Relaxed point defects in Cd2Si2As3P (C2)

Each is one defect in a periodic cell, named by the atoms that it adds and removes. Nearby atoms may have rearranged, and its site needn't be the most stable one. Unless it was free, the lattice is the bulk crystal's, which may come from another functional.

One P vacancy (As18Cd12P5Si12, charge +3), relaxed in r2SCAN:
47
Lattice="-3.3685 8.8225 -5.1734 3.3685 8.8225 5.1734 5.5062 0 -10.3015" pbc="T T T"
As 3.273 7.289 -11.814
As 3.264 13.194 -11.768
Cd 1.304 8.511 -10.726
As 5.503 4.127 -10.293
Cd 3.678 5.931 -9.556
Cd 3.707 11.774 -9.593
As 1.655 10.288 -8.881
Si 6.475 3.094 -8.502
Si 5.999 8.765 -8.294
Si 5.995 14.594 -8.327
P 4.131 7.64 -7.726
P 4.131 13.478 -7.726
Si 2.264 8.767 -7.157
Si 2.268 14.595 -7.125
Si 1.79 3.094 -6.948
As 0.507 7.271 -6.689
As 6.609 10.286 -6.57
Cd 4.584 5.931 -5.897
Cd -1.456 8.815 -5.95
Cd 4.558 11.774 -5.859
As 2.762 4.127 -5.156
As 2.716 10.003 -5.198
As 2.622 15.831 -5.153
Cd 6.961 8.516 -4.72
Cd 0.906 11.782 -4.495
Cd 0.873 5.942 -4.449
As -1.075 10.125 -3.693
As 4.999 13.193 -3.682
As -1.063 4.343 -3.65
As 4.992 7.289 -3.639
Si 3.172 8.752 -3.267
Si 3.183 2.852 -3.203
Si 3.164 14.621 -3.21
P 1.377 1.694 -2.574
P 1.379 7.6 -2.575
P 1.379 13.406 -2.575
Si -0.427 2.852 -1.945
Si -0.414 8.753 -1.883
Si -0.407 14.62 -1.939
As 3.82 4.343 -1.5
As 3.834 10.124 -1.458
Cd 1.883 5.942 -0.701
Cd 1.853 11.781 -0.655
As 0.043 10.003 0.049
As 0.135 15.831 0.003
Cd 4.213 8.814 0.799
As 2.252 7.271 1.54

One P vacancy (As18Cd12P5Si12, charge -3), loosely relaxed in r2SCAN:
47
Lattice="-3.3685 8.8225 -5.1734 3.3685 8.8225 5.1734 5.5062 0 -10.3015" pbc="T T T"
As 3.267 7.282 -11.753
As 3.299 13.225 -11.821
Cd 1.191 9.069 -11.606
As 5.496 15.965 -10.266
As 5.542 3.976 -10.153
As 5.455 9.95 -10.237
Cd 3.681 5.794 -9.612
Cd 3.576 11.821 -9.613
As 1.574 10.165 -9.012
Si 5.974 8.736 -8.252
Si 5.995 14.666 -8.35
Si 5.801 2.645 -8.071
P 4.134 7.535 -7.725
P 4.13 13.511 -7.726
Si 2.465 2.649 -7.368
Si 2.29 8.734 -7.204
Si 2.269 14.667 -7.096
As 0.472 7.327 -6.656
As 0.51 13.135 -6.668
As 6.683 10.168 -6.443
Cd 4.579 5.792 -5.839
Cd -1.469 8.91 -5.77
Cd 4.681 11.825 -5.837
As 2.714 3.983 -5.289
As 2.806 9.95 -5.218
As 2.785 15.972 -5.188
Cd 0.92 5.814 -4.499
Cd 0.991 11.743 -4.446
Cd 7.069 9.031 -3.895
As 4.987 7.275 -3.696
As -1.011 10.288 -3.568
As 4.966 13.222 -3.626
Si 3.205 2.864 -3.273
Si 3.182 8.701 -3.205
Si 3.185 14.692 -3.246
P 1.379 1.705 -2.573
P 1.38 7.511 -2.57
P 1.381 13.514 -2.574
Si -0.446 2.862 -1.873
Si -0.427 8.698 -1.945
Si -0.424 14.689 -1.905
As 3.769 10.288 -1.58
Cd 1.767 11.743 -0.7
Cd 1.836 5.811 -0.642
Cd 4.236 8.907 0.62
As 2.29 7.33 1.511
As 2.248 13.134 1.523

One P vacancy (As18Cd12P5Si12, charge +1), loosely relaxed in r2SCAN:
47
Lattice="-3.3685 8.8225 -5.1734 3.3685 8.8225 5.1734 5.5062 0 -10.3015" pbc="T T T"
As 3.197 7.336 -11.822
Cd 1.188 8.839 -11.067
As 5.511 4.076 -10.269
As 5.513 9.995 -10.269
Cd 3.669 5.904 -9.621
Cd 3.658 11.805 -9.623
As 1.641 10.266 -8.889
As 1.717 4.331 -8.804
Si 5.913 2.782 -8.335
Si 5.984 8.753 -8.295
Si 5.971 14.621 -8.348
P 4.132 7.596 -7.726
P 4.132 13.462 -7.725
Si 2.28 8.753 -7.158
Si 2.345 2.785 -7.108
Si 2.293 14.621 -7.1
As 0.495 7.289 -6.666
As 0.461 13.181 -6.659
As 6.548 4.331 -6.643
As 6.62 10.267 -6.565
Cd -1.494 8.824 -5.863
Cd 4.596 5.905 -5.831
Cd 4.604 11.806 -5.825
As 2.752 4.08 -5.178
As 2.752 9.994 -5.182
As 2.746 15.845 -5.138
Cd 0.906 5.906 -4.472
Cd 0.914 11.774 -4.479
Cd 7.069 8.813 -4.411
As -1.071 4.359 -3.659
As -1.087 10.217 -3.667
As 5.061 7.333 -3.627
Si 3.201 2.867 -3.205
Si 3.202 8.752 -3.208
Si 3.236 14.595 -3.178
P 1.38 1.685 -2.575
P 1.379 7.569 -2.573
P 1.38 13.437 -2.577
Si -0.477 14.592 -1.974
Si -0.442 2.865 -1.942
Si -0.445 8.75 -1.94
As 3.843 10.217 -1.479
Cd 1.851 5.904 -0.675
Cd 1.842 11.779 -0.669
As 0.021 15.839 -0.015
Cd 4.254 8.82 0.715
As 2.264 7.288 1.517

One P vacancy (As18Cd12P5Si12, charge -1), loosely relaxed in r2SCAN:
47
Lattice="-3.3685 8.8225 -5.1734 3.3685 8.8225 5.1734 5.5062 0 -10.3015" pbc="T T T"
As 3.052 7.467 -11.821
Cd 0.911 9.398 -11.479
As 5.49 4.069 -10.317
As 5.435 9.96 -10.268
As 5.386 15.835 -10.304
Cd 3.594 5.895 -9.669
Cd 3.589 11.802 -9.636
As 1.596 10.214 -8.908
As 1.759 4.209 -8.679
Si 5.93 2.528 -8.519
Si 5.976 8.726 -8.302
Si 5.931 14.66 -8.328
P 4.137 7.54 -7.726
P 4.13 13.434 -7.722
Si 2.295 8.728 -7.163
Si 2.337 14.66 -7.097
Si 2.311 2.552 -6.897
As 6.505 4.208 -6.755
As 0.501 7.273 -6.666
As 6.651 10.231 -6.569
As 0.509 13.222 -6.643
Cd -1.552 8.745 -5.881
Cd 4.66 5.888 -5.787
Cd 4.661 11.808 -5.794
As 2.823 9.958 -5.182
As 2.939 15.862 -5.154
As 2.756 4.089 -5.111
Cd 0.914 5.884 -4.466
Cd 1.044 11.794 -4.492
Cd 7.339 9.226 -4.132
As -0.909 10.208 -3.768
As 5.188 7.441 -3.619
Si 3.224 2.876 -3.155
Si 3.215 8.732 -3.162
Si 3.285 14.554 -3.177
P 1.382 1.695 -2.574
P 1.379 7.536 -2.565
P 1.381 13.466 -2.573
Si -0.457 2.876 -1.989
Si -0.463 8.727 -1.981
Si -0.528 14.545 -1.978
As 3.656 10.207 -1.368
Cd 1.836 5.866 -0.666
Cd 1.708 11.801 -0.645
Cd 4.349 8.732 0.727
As 2.276 7.277 1.518
As 2.251 13.226 1.507

One P vacancy (As18Cd12P5Si12, charge +2, atomic moments summing to 0.4 μB), loosely relaxed in r2SCAN:
47
Lattice="-3.3685 8.8225 -5.1734 3.3685 8.8225 5.1734 5.5062 0 -10.3015" pbc="T T T"
As 3.248 7.309 -11.829
As 3.225 13.197 -11.792
Cd 1.281 8.593 -10.79
As 5.516 9.991 -10.263
Cd 3.685 5.908 -9.604
Cd 3.686 11.806 -9.621
As 1.664 10.289 -8.866
Si 6.137 2.919 -8.389
Si 5.983 8.757 -8.3
Si 5.983 14.607 -8.341
P 4.132 7.605 -7.726
P 4.132 13.473 -7.726
Si 2.281 8.757 -7.151
Si 2.121 2.922 -7.059
Si 2.281 14.607 -7.11
As 0.499 7.287 -6.673
As 0.456 13.172 -6.666
As 6.6 10.289 -6.585
Cd -1.461 8.843 -5.881
Cd 4.58 5.909 -5.848
Cd 4.578 11.807 -5.832
As 2.744 4.105 -5.161
As 2.749 9.991 -5.189
As 2.655 15.829 -5.13
Cd 6.984 8.594 -4.66
Cd 0.888 5.93 -4.459
Cd 0.942 11.785 -4.496
As -1.066 4.349 -3.657
As -1.047 10.204 -3.673
As 5.039 13.197 -3.659
As 5.017 7.309 -3.622
Si 3.19 2.857 -3.205
Si 3.188 8.757 -3.226
Si 3.192 14.609 -3.18
P 1.379 1.681 -2.574
P 1.379 7.59 -2.575
P 1.379 13.413 -2.575
Si -0.435 14.609 -1.969
Si -0.432 2.857 -1.944
Si -0.431 8.757 -1.924
As 3.805 10.202 -1.476
Cd 1.869 5.93 -0.692
Cd 1.815 11.786 -0.654
As 0.015 4.104 0.012
As 0.102 15.829 -0.019
Cd 4.218 8.842 0.733
As 2.258 7.286 1.523

One P vacancy (As18Cd12P5Si12, charge -2, atomic moments summing to 0.5 μB), loosely relaxed in r2SCAN:
47
Lattice="-3.3685 8.8225 -5.1734 3.3685 8.8225 5.1734 5.5062 0 -10.3015" pbc="T T T"
As 3.189 7.35 -11.767
As 3.329 13.2 -11.786
Cd 1.414 9.462 -11.703
As 5.45 9.938 -10.244
As 5.4 15.994 -10.24
As 5.488 3.929 -10.12
Cd 3.641 5.818 -9.625
Cd 3.594 11.796 -9.57
As 1.583 10.166 -8.989
Si 5.977 8.715 -8.274
Si 5.962 14.685 -8.348
Si 6.056 2.622 -8.1
P 4.133 7.522 -7.727
P 4.122 13.503 -7.726
Si 2.262 2.584 -7.322
Si 2.285 8.715 -7.193
Si 2.285 14.674 -7.079
As 0.474 7.301 -6.654
As 0.495 13.158 -6.676
As 6.655 10.172 -6.487
Cd 4.656 11.806 -5.87
Cd 4.597 5.792 -5.844
Cd -1.513 8.848 -5.8
As 2.744 3.937 -5.307
As 2.808 9.932 -5.21
As 2.905 15.988 -5.21
Cd 0.934 5.777 -4.526
Cd 1.055 11.794 -4.476
Cd 6.879 9.244 -3.897
As 5.011 7.293 -3.679
As -0.881 10.236 -3.633
As 4.96 13.174 -3.644
Si 3.212 2.847 -3.254
Si 3.147 8.663 -3.202
Si 3.196 14.685 -3.246
P 1.377 1.694 -2.575
P 1.369 7.44 -2.562
P 1.386 13.523 -2.562
Si -0.457 2.839 -1.883
Si -0.41 8.667 -1.944
Si -0.422 14.702 -1.902
As 3.655 10.227 -1.521
Cd 1.722 11.786 -0.656
Cd 1.807 5.764 -0.599
Cd 4.304 8.834 0.642
As 2.298 7.311 1.503
As 2.249 13.167 1.553

One As vacancy (As17Cd12P6Si12, charge +3), relaxed in r2SCAN:
47
Lattice="-3.3685 8.8225 -5.1734 3.3685 8.8225 5.1734 5.5062 0 -10.3015" pbc="T T T"
Si 2.697 11.449 -12.974
As 3.299 7.242 -11.833
Cd 1.255 8.76 -11.061
Cd 3.628 11.745 -9.595
Cd 3.406 6.126 -9.513
As 1.63 10.216 -8.872
Si 5.934 8.736 -8.36
Si 5.908 14.596 -8.351
P 4.098 1.688 -7.782
P 4.117 7.632 -7.651
P 4.089 13.446 -7.739
Si 2.288 2.856 -7.073
Si 2.266 8.797 -7.101
Si 2.252 14.609 -7.109
As 0.481 7.324 -6.685
As 6.609 10.24 -6.664
As 6.564 4.463 -6.595
As 0.446 13.124 -6.643
Cd 4.592 11.778 -5.884
Cd 4.524 5.943 -5.773
Cd -1.541 8.776 -5.821
As 2.754 4.103 -5.155
As 2.754 10.041 -5.155
As 2.754 15.838 -5.155
Cd 0.98 5.941 -4.539
Cd 7.048 8.775 -4.489
Cd 0.916 11.778 -4.427
As -1.061 4.46 -3.723
As 5.063 13.123 -3.668
As 5.026 7.323 -3.626
As -1.1 10.239 -3.644
Si 3.22 2.857 -3.237
Si 3.242 8.797 -3.211
Si 3.258 14.61 -3.203
P 1.393 7.629 -2.661
P 1.42 13.448 -2.574
P 1.41 1.689 -2.529
Si -0.424 8.733 -1.952
Si -0.4 14.594 -1.961
As 3.876 10.218 -1.44
Cd 2.103 6.127 -0.795
Cd 1.873 11.741 -0.723
As -0.003 9.985 -0.005
As 0 15.833 -0.006
Cd 4.254 8.761 0.749
As 2.211 7.244 1.523
Si 2.81 11.45 2.663

One As vacancy (As17Cd12P6Si12, charge -3), relaxed in r2SCAN:
47
Lattice="-3.3685 8.8225 -5.1734 3.3685 8.8225 5.1734 5.5062 0 -10.3015" pbc="T T T"
As 3.257 7.343 -11.781
Cd 1.257 8.932 -11.007
As 5.351 10.073 -10.264
Cd 3.537 12.347 -10.078
Cd 3.755 5.891 -9.623
As 1.71 4.355 -8.816
As 1.854 10.307 -8.816
Si 5.956 8.711 -8.349
Si 5.98 14.67 -8.319
Si 5.818 3.206 -8.086
P 4.066 1.689 -7.797
P 4.166 13.485 -7.713
P 4.232 7.444 -7.595
Si 2.245 2.79 -7.106
Si 2.358 8.679 -7.116
Si 2.315 14.648 -7.139
As 0.467 7.336 -6.653
As 0.488 13.189 -6.678
As 6.626 10.212 -6.644
Cd 5.008 5.246 -5.977
Cd 4.629 11.767 -5.854
Cd -1.531 8.936 -5.71
As 2.695 4.05 -5.161
As 2.746 9.971 -5.162
As 2.785 15.909 -5.175
Cd 0.881 5.894 -4.472
Cd 0.879 11.783 -4.457
Cd 6.989 8.729 -4.444
As 4.943 7.162 -3.792
As -1.202 10.441 -3.523
Si 3.266 2.806 -3.214
Si 3.219 8.693 -3.214
Si 3.267 14.635 -3.216
P 1.406 1.671 -2.571
P 1.339 7.609 -2.569
P 1.431 13.52 -2.644
Si -0.454 2.862 -2.008
Si -0.476 8.843 -1.949
Si -0.567 14.321 -1.829
As 3.797 10.18 -1.474
Cd 1.779 11.765 -0.777
Cd 1.817 5.9 -0.656
As 0.014 4.045 -0.032
As 0.063 15.856 -0.013
Cd 4.221 8.765 0.759
As 2.245 13.168 1.452
As 2.25 7.211 1.604

One As vacancy (As17Cd12P6Si12, charge +1), loosely relaxed in r2SCAN:
47
Lattice="-3.3685 8.8225 -5.1734 3.3685 8.8225 5.1734 5.5062 0 -10.3015" pbc="T T T"
As 3.223 7.287 -11.804
Cd 1.196 8.827 -11.092
As 5.501 15.864 -10.303
Cd 3.642 5.849 -9.641
Cd 3.678 11.644 -9.471
As 1.63 10.155 -8.845
Si 6 14.621 -8.359
Si 5.977 8.767 -8.34
Si 6.031 3.008 -8.204
P 4.165 7.542 -7.756
P 4.121 13.476 -7.794
P 4.162 1.767 -7.724
Si 2.302 2.86 -7.126
Si 2.291 8.675 -7.106
Si 2.283 14.612 -7.122
As 0.475 13.169 -6.66
As 0.448 7.265 -6.635
As 6.61 10.252 -6.612
Cd -1.511 8.879 -5.885
Cd 4.597 11.788 -5.873
Cd 4.585 5.924 -5.811
As 2.833 4.091 -5.167
As 2.76 9.974 -5.189
As 2.748 15.841 -5.158
Cd 0.944 5.869 -4.451
Cd 0.873 11.715 -4.481
Cd 7.079 8.869 -4.413
As 4.989 13.172 -3.657
As 5.071 7.328 -3.643
As -1.161 10.257 -3.638
Si 3.242 2.843 -3.192
Si 3.221 8.765 -3.213
Si 3.181 14.611 -3.187
P 1.373 1.705 -2.611
P 1.381 7.608 -2.599
P 1.297 13.451 -2.614
Si -0.476 8.738 -1.973
Si -0.443 2.867 -1.935
Si -0.515 14.627 -1.95
As 3.865 10.232 -1.474
Cd 1.821 5.899 -0.736
Cd 1.889 11.811 -0.733
As 0.029 4.119 0.032
As 0.033 10.009 -0.037
Cd 4.27 8.794 0.699
As 2.235 7.272 1.496
As 2.3 13.166 1.501

One As vacancy (As17Cd12P6Si12, charge -1), relaxed in r2SCAN:
47
Lattice="-3.3685 8.8225 -5.1734 3.3685 8.8225 5.1734 5.5062 0 -10.3015" pbc="T T T"
As 3.223 7.352 -11.746
Cd 1.219 8.922 -10.95
As 5.497 4.099 -10.279
As 5.408 10.025 -10.255
Cd 3.938 12.424 -10.294
Cd 3.638 5.884 -9.614
As 1.876 10.393 -8.866
Si 5.973 8.713 -8.301
Si 6.003 14.684 -8.288
Si 5.69 3.037 -8.128
P 3.975 1.611 -7.785
P 4.128 13.476 -7.848
P 4.199 7.49 -7.641
Si 2.348 8.746 -7.153
Si 2.282 14.629 -7.18
Si 2.194 2.773 -7.096
As 0.474 7.376 -6.686
As 6.607 10.224 -6.601
As 0.475 13.183 -6.645
Cd 4.952 5.221 -6.366
Cd 4.569 11.778 -5.926
Cd -1.43 9.036 -5.721
As 2.792 4.075 -5.187
As 2.704 9.997 -5.166
As 2.772 15.863 -5.188
Cd 0.924 5.902 -4.509
Cd 6.912 8.687 -4.448
Cd 0.873 11.833 -4.397
As 4.91 7.078 -3.866
As 4.98 13.144 -3.65
As -1.205 10.47 -3.469
Si 3.211 8.671 -3.266
Si 3.275 2.826 -3.205
Si 3.213 14.647 -3.197
P 1.396 1.685 -2.591
P 1.327 7.6 -2.588
P 1.415 13.481 -2.481
Si -0.451 2.855 -1.945
Si -0.488 8.817 -1.932
Si -0.45 14.496 -1.628
As 3.821 10.079 -1.456
Cd 1.831 5.919 -0.663
Cd 1.875 11.677 -0.678
As 0.152 15.994 0.094
Cd 4.224 8.689 0.81
As 2.283 13.175 1.508
As 2.22 7.133 1.678

One As vacancy (As17Cd12P6Si12, charge +2, atomic moments summing to 0.4 μB), loosely relaxed in r2SCAN:
47
Lattice="-3.3685 8.8225 -5.1734 3.3685 8.8225 5.1734 5.5062 0 -10.3015" pbc="T T T"
Si 2.697 11.453 -13.001
As 3.298 7.244 -11.839
Cd 1.259 8.748 -11.051
Cd 3.641 11.742 -9.556
Cd 3.454 6.119 -9.524
As 1.633 10.21 -8.868
Si 5.962 14.589 -8.377
Si 5.982 8.778 -8.34
P 4.098 1.685 -7.768
P 4.154 7.646 -7.657
P 4.109 13.47 -7.736
Si 2.287 2.867 -7.076
Si 2.274 8.774 -7.109
Si 2.258 14.616 -7.114
As 0.494 7.295 -6.68
As 0.451 13.127 -6.651
As 6.588 4.445 -6.582
As 6.641 10.262 -6.623
Cd -1.53 8.812 -5.915
Cd 4.608 11.752 -5.897
Cd 4.52 5.917 -5.797
As 2.74 10.03 -5.168
As 2.734 15.853 -5.163
As 2.735 4.105 -5.142
Cd 0.856 5.878 -4.506
Cd 7.028 8.78 -4.499
Cd 0.889 11.762 -4.44
As -1.118 10.212 -3.664
As 5.075 13.128 -3.688
As 5.025 7.305 -3.648
Si 3.202 2.83 -3.221
Si 3.239 8.776 -3.234
Si 3.263 14.614 -3.223
P 1.381 7.619 -2.68
P 1.368 1.699 -2.589
P 1.421 13.449 -2.603
Si -0.461 2.887 -2.057
Si -0.391 14.605 -1.968
Si -0.425 8.731 -1.949
As 3.871 10.216 -1.476
Cd 2.06 6.095 -0.807
Cd 1.857 11.724 -0.762
As -0.005 9.988 -0.006
As 0.017 15.851 -0.017
Cd 4.232 8.795 0.731
As 2.241 13.163 1.414
As 2.209 7.239 1.504

One As vacancy (As17Cd12P6Si12, charge -2, atomic moments summing to 0.5 μB), loosely relaxed in r2SCAN:
47
Lattice="-3.3685 8.8225 -5.1734 3.3685 8.8225 5.1734 5.5062 0 -10.3015" pbc="T T T"
As 3.244 7.349 -11.748
Cd 1.232 8.919 -10.974
As 5.387 10.061 -10.254
Cd 3.705 12.37 -10.182
Cd 3.692 5.883 -9.606
As 1.87 10.35 -8.844
Si 5.962 8.719 -8.323
Si 6.002 14.684 -8.292
Si 5.697 3.079 -8.137
P 3.987 1.616 -7.8
P 4.148 13.49 -7.786
P 4.225 7.462 -7.61
Si 2.294 14.644 -7.17
Si 2.206 2.778 -7.105
Si 2.358 8.709 -7.132
As 0.477 7.355 -6.664
As 0.483 13.187 -6.66
As 6.613 10.221 -6.618
Cd 5.038 5.179 -6.248
Cd 4.585 11.773 -5.9
Cd -1.445 9.017 -5.719
As 2.772 4.065 -5.193
As 2.712 9.986 -5.162
As 2.773 15.882 -5.183
Cd 0.928 5.891 -4.488
Cd 6.928 8.678 -4.461
Cd 0.866 11.821 -4.418
As 4.903 7.097 -3.853
As 5.023 13.157 -3.654
As -1.21 10.466 -3.479
Si 3.278 2.824 -3.216
Si 3.216 8.681 -3.24
Si 3.238 14.643 -3.204
P 1.406 1.684 -2.593
P 1.331 7.607 -2.574
P 1.416 13.512 -2.553
Si -0.452 2.855 -1.98
Si -0.482 8.834 -1.928
Si -0.486 14.45 -1.68
As 3.796 10.129 -1.46
Cd 1.83 11.736 -0.72
Cd 1.829 5.914 -0.645
As -0.005 4.071 -0.014
As 0.142 15.959 0.064
Cd 4.22 8.725 0.782
As 2.277 13.179 1.483
As 2.237 7.178 1.655

One As vacancy (As17Cd12P6Si12, charge -4, atomic moments summing to 0.5 μB), loosely relaxed in r2SCAN:
47
Lattice="-3.3685 8.8225 -5.1734 3.3685 8.8225 5.1734 5.5062 0 -10.3015" pbc="T T T"
Si 3.348 12.884 -12.163
As 3.228 7.306 -11.837
Cd 1.179 8.921 -11.162
As 5.427 9.876 -10.296
Cd 3.622 11.897 -9.838
Cd 3.799 5.754 -9.722
As 1.682 10.241 -8.868
Si 5.97 8.677 -8.356
Si 5.945 14.654 -8.396
P 4.122 1.829 -7.762
P 4.131 13.434 -7.763
P 4.129 7.496 -7.75
Si 2.318 8.716 -7.162
Si 2.283 14.595 -7.157
Si 2.24 2.688 -7.123
As 0.433 7.353 -6.702
As 6.656 10.219 -6.685
As 0.483 13.142 -6.653
Cd 4.815 5.567 -6.06
Cd 4.663 11.76 -5.847
Cd -1.511 9.013 -5.653
As 2.723 4.045 -5.202
As 2.781 9.946 -5.187
As 2.766 15.864 -5.205
Cd 0.871 5.849 -4.551
Cd 6.986 8.898 -4.35
Cd 0.819 11.635 -4.445
As 4.987 7.171 -3.779
As 5.05 13.154 -3.619
As -1.278 10.455 -3.412
Si 3.203 2.833 -3.217
Si 3.203 8.644 -3.238
Si 3.238 14.616 -3.241
P 1.403 13.483 -2.662
P 1.352 1.694 -2.585
P 1.375 7.489 -2.62
Si -0.437 8.75 -2.056
Si -0.449 2.975 -1.977
Si -0.506 14.512 -1.97
As 3.699 10.177 -1.504
Cd 1.664 11.723 -0.783
Cd 1.692 5.766 -0.71
As -0.015 15.904 -0.043
As 0.074 3.886 0.091
Cd 4.245 8.808 0.705
As 2.191 13.153 1.379
As 2.278 7.239 1.475

One Cd vacancy (As18Cd11P6Si12, charge -2), loosely relaxed in r2SCAN:
47
Lattice="-3.3685 8.8225 -5.1734 3.3685 8.8225 5.1734 5.5062 0 -10.3015" pbc="T T T"
As 2.988 7.468 -11.842
As 3.244 13.182 -11.807
As 5.451 4.137 -10.307
As 5.48 9.98 -10.308
As 5.493 15.858 -10.29
Cd 3.562 6.006 -9.735
Cd 3.504 11.67 -9.609
As 1.514 10.058 -9.007
Si 5.914 2.874 -8.345
Si 5.989 8.74 -8.348
Si 5.959 14.631 -8.305
P 4.104 13.423 -7.777
P 4.131 7.591 -7.738
P 4.214 1.678 -7.533
Si 2.266 8.774 -7.161
Si 2.354 2.855 -7.116
Si 2.321 14.622 -7.055
As 0.487 13.18 -6.654
As 0.493 7.279 -6.643
As 6.636 10.206 -6.588
Cd -1.519 8.829 -5.868
Cd 4.608 5.9 -5.843
Cd 4.628 11.78 -5.849
As 2.76 9.981 -5.166
As 3.032 15.901 -5.193
As 2.745 4.116 -5.136
Cd 0.912 11.777 -4.462
Cd 0.893 5.889 -4.44
Cd 7.077 8.885 -4.277
As -1.107 10.274 -3.683
As 5.04 7.291 -3.632
As 5.042 13.18 -3.64
Si 3.27 2.832 -3.204
Si 3.22 8.741 -3.188
Si 3.211 14.63 -3.221
P 1.387 1.719 -2.586
P 1.356 7.599 -2.563
P 1.385 13.468 -2.564
Si -0.458 2.861 -1.956
Si -0.539 8.713 -1.971
Si -0.459 14.628 -1.96
As 3.878 10.238 -1.472
Cd 1.842 5.882 -0.686
Cd 1.851 11.742 -0.688
Cd 4.468 8.765 0.676
As 2.335 7.32 1.485
As 2.253 13.173 1.507

One Si vacancy (As18Cd12P6Si11, charge -4), loosely relaxed in r2SCAN:
47
Lattice="-3.3685 8.8225 -5.1734 3.3685 8.8225 5.1734 5.5062 0 -10.3015" pbc="T T T"
As 3.256 7.284 -11.78
Cd 1.21 8.934 -11.157
As 5.409 9.922 -10.331
As 5.588 3.856 -10.162
Cd 3.606 11.925 -9.793
Cd 3.825 5.748 -9.664
As 1.666 4.358 -8.766
As 1.69 10.256 -8.848
Si 5.967 8.75 -8.357
Si 5.967 14.668 -8.352
P 4.177 1.901 -7.721
P 4.154 7.543 -7.726
P 4.138 13.466 -7.737
Si 2.272 2.741 -7.086
Si 2.334 8.736 -7.135
Si 2.299 14.616 -7.098
As 6.643 4.274 -6.924
As 0.476 7.341 -6.668
As 6.646 10.258 -6.659
As 0.504 13.156 -6.612
Cd 4.796 5.779 -5.868
Cd 4.654 11.782 -5.816
Cd -1.399 8.998 -5.703
As 2.76 4.093 -5.159
As 2.789 15.888 -5.158
As 2.775 9.965 -5.149
Cd 0.902 5.873 -4.49
Cd 0.774 11.643 -4.384
Cd 7.066 8.976 -4.316
As 5.059 7.283 -3.66
As -1.284 10.332 -3.478
Si 3.226 2.864 -3.189
Si 3.217 8.684 -3.188
Si 3.207 14.625 -3.192
P 1.374 1.727 -2.581
P 1.329 13.538 -2.605
P 1.427 7.483 -2.545
Si -0.425 8.712 -2.08
Si -0.436 2.984 -1.95
Si -0.537 14.664 -1.863
As 3.723 10.231 -1.469
Cd 1.669 11.762 -0.76
Cd 1.712 5.753 -0.628
As 0.047 15.974 0.028
Cd 4.261 8.839 0.718
As 2.22 13.178 1.41
As 2.274 7.305 1.505

One Si vacancy (As18Cd12P6Si11, charge -3, atomic moments summing to 0.5 μB), relaxed in r2SCAN:
47
Lattice="-3.3685 8.8225 -5.1734 3.3685 8.8225 5.1734 5.5062 0 -10.3015" pbc="T T T"
As 3.332 13.004 -12.081
As 3.242 7.321 -11.786
Cd 1.183 8.933 -11.145
As 5.428 9.938 -10.268
As 5.501 15.968 -10.279
Cd 3.818 5.74 -9.693
Cd 3.625 11.902 -9.729
As 1.682 4.36 -8.753
As 1.687 10.244 -8.841
Si 5.972 14.68 -8.355
Si 5.974 8.728 -8.32
P 4.175 1.884 -7.712
P 4.154 7.506 -7.735
P 4.15 13.476 -7.722
Si 2.272 2.72 -7.096
Si 2.338 8.726 -7.127
Si 2.299 14.627 -7.108
As 0.467 7.352 -6.653
As 6.662 10.264 -6.656
As 0.492 13.18 -6.628
Cd 4.742 5.72 -5.896
Cd 4.664 11.792 -5.809
Cd -1.493 8.989 -5.727
As 2.751 4.069 -5.166
As 2.784 9.975 -5.161
As 2.779 15.885 -5.155
Cd 0.906 5.877 -4.482
Cd 0.843 11.7 -4.421
Cd 7.023 8.987 -4.312
As 5.032 7.261 -3.695
As -1.218 10.407 -3.481
Si 3.226 2.859 -3.18
Si 3.209 8.703 -3.196
Si 3.231 14.634 -3.191
P 1.364 1.729 -2.576
P 1.392 7.536 -2.568
P 1.374 13.519 -2.606
Si -0.438 3.004 -1.96
Si -0.437 8.772 -2.004
Si -0.488 14.618 -1.894
As 3.727 10.221 -1.462
Cd 1.683 5.772 -0.678
Cd 1.697 11.754 -0.749
As 0.093 3.869 0.108
Cd 4.257 8.824 0.727
As 2.217 13.185 1.404
As 2.267 7.273 1.503

One interstitial P atom (As18Cd12P7Si12, charge +1), loosely relaxed in r2SCAN:
49
Lattice="-3.3685 8.8225 -5.1734 3.3685 8.8225 5.1734 5.5062 0 -10.3015" pbc="T T T"
As 3.211 7.26 -11.81
Cd 1.222 8.809 -11.021
As 5.489 4.103 -10.305
As 5.483 9.94 -10.305
Cd 3.603 11.717 -9.677
Cd 3.601 5.835 -9.613
As 1.569 10.23 -8.831
Si 5.915 8.697 -8.358
Si 5.886 2.932 -8.287
Si 5.974 14.561 -8.311
P 4.018 7.591 -7.783
P 4.095 13.446 -7.803
P 4.128 1.673 -7.725
Si 2.266 2.806 -7.16
Si 2.176 8.727 -7.118
Si 2.304 14.638 -7.149
As 0.571 6.926 -6.671
P -1.616 7.644 -6.707
As 6.637 10.164 -6.657
As 6.506 4.428 -6.596
Cd 4.583 11.644 -6.013
Cd 4.585 6.037 -5.865
Cd -1.36 9.86 -5.719
As 2.805 4.174 -5.299
As 2.703 9.944 -5.178
As 2.767 15.818 -5.167
Cd 0.957 11.811 -4.574
Cd 7.157 8.824 -4.467
Cd 0.911 5.735 -4.297
As 5.025 12.99 -3.807
As 5.085 7.349 -3.667
Si 3.227 2.996 -3.329
As -1.034 10.481 -3.344
Si 3.241 14.417 -3.324
Si 3.236 8.748 -3.191
P 1.342 1.949 -2.784
P 1.372 7.584 -2.614
P 1.379 13.361 -2.623
Si -0.518 2.902 -1.984
Si -0.481 14.524 -2.034
Si -0.474 8.682 -1.94
As 3.838 4.41 -1.558
As 3.88 10.163 -1.417
Cd 1.843 11.675 -0.754
Cd 1.819 5.89 -0.723
As 0.089 15.738 -0.055
Cd 4.281 8.731 0.842
As 2.199 7.244 1.477
As 2.191 13.113 1.456
